Na2LiRhH6 (P-3m1)

This crystal was derived from Na2LiCoH6 (P-3m1; itself a constructed crystal) by replacing Co by Rh.

Method
PBEsol: plane-wave DFT (VASP), gave the structure
HSE06: hybrid DFT (VASP), relaxed for itself
PBEsol+SOC: plane-wave DFT (VASP), at the PBEsol geometry
MACE-MPA-0: machine-learned potential, relaxed for itself

Computing times, on virtual CPUs of a shared Intel Xeon server
Method | k-points | One run
PBEsol (VASP) | 7×7×7 | not given
PBEsol+SOC (VASP) | 7×7×7 | not given
r2SCAN (GPAW) | 7×7×7 | 3.3 min on 2 CPUs
MN15-L (VASP) | 7×7×7 | not given
r2SCANh (VASP) | 3×3×3 | not given
HSE06 (VASP) | 6×6×6 | not given
RPA@PBEsol (VASP) | n/a | not given
MACE-MPA-0 | n/a | under 1 s on 1 CPU
PBEsol+DMFT (w2dynamics) | 8×10×10 | not given
One run is the wall time to compute the 10-atom cell from scratch, at fixed geometry with those k-points, plus any analysis of its bands, orbitals and charges, which differs between methods. HSE06 (VASP) takes its exact exchange from every second k-point along each axis. Semilocal runs correct the energies, forces and stresses of r2SCANh (VASP) for a coarse k-mesh, and a single run's time leaves them out. The RPA's time for a cell covers about twenty starts of its program, on the primitive cell and several k-meshes, which count as one run. DMFT's k-points and times are for primitive cells, which can have fewer atoms, and one run covers its bands and all the iterations of its loop.

Properties
Property | Method and value
Band gap (eV) | PBEsol gives 2.76, HSE06 gives 3.99, PBEsol+SOC gives 2.69
Formation energy (eV/atom) | PBEsol gives −0.403, HSE06 gives −0.460, MACE-MPA-0 gives −0.430
Volume per atom (Å³) | PBEsol gives 11.38, HSE06 gives 11.62, MACE-MPA-0 gives 12.03
Bulk modulus (GPa) | PBEsol gives 20, MACE-MPA-0 gives 26
Harmonic-mean electron mass (m_e) | PBEsol+SOC gives 0.559
Harmonic-mean hole mass (m_e) | PBEsol+SOC gives 1.35
Shear modulus (GPa) | PBEsol gives 14, MACE-MPA-0 gives 13

In PBEsol the gap is indirect; the valence edge is mainly H s and Rh p; the conduction edge is mainly Rh d. Dynamical mean-field theory (PBEsol+DMFT in w2dynamics; U = 4.5 eV and J = 0.67 eV on Rh d) describes the paramagnet at 600 K. Such results depend on U and J, and a gap is typically 0.6 eV off. The paramagnet is an insulator, whose states are 7% Rh d just below the gap and 24% just above. It has a gap of about 2.6 eV and no large unscreened d moment.

Stability
At 0 K, PBEsol in the program GPAW finds no imaginary vibration at the zone centre. The RPA's numerical error is about 5 meV per atom in a crystal with a clear gap and 15 in one without (40 in a magnetic metal), or at times three times that, so it doesn't resolve smaller differences. In RPA@PBEsol (VASP), at the PBEsol geometry and so with some strain energy, this crystal's formation energy from the elements is −0.362 eV/atom.

Structure
{"space_group": "P-3m1 (No. 164)", "abc_angstrom": [5.158, 5.158, 4.94], "angles": [90, 90, 120], "sites": [["H", "6i", 0.1497, 0.2994, 0.3007], ["Li", "1a", 0, 0, 0], ["Na", "2d", 0.6667, 0.3333, 0.3476], ["Rh", "1b", 0, 0, 0.5]]}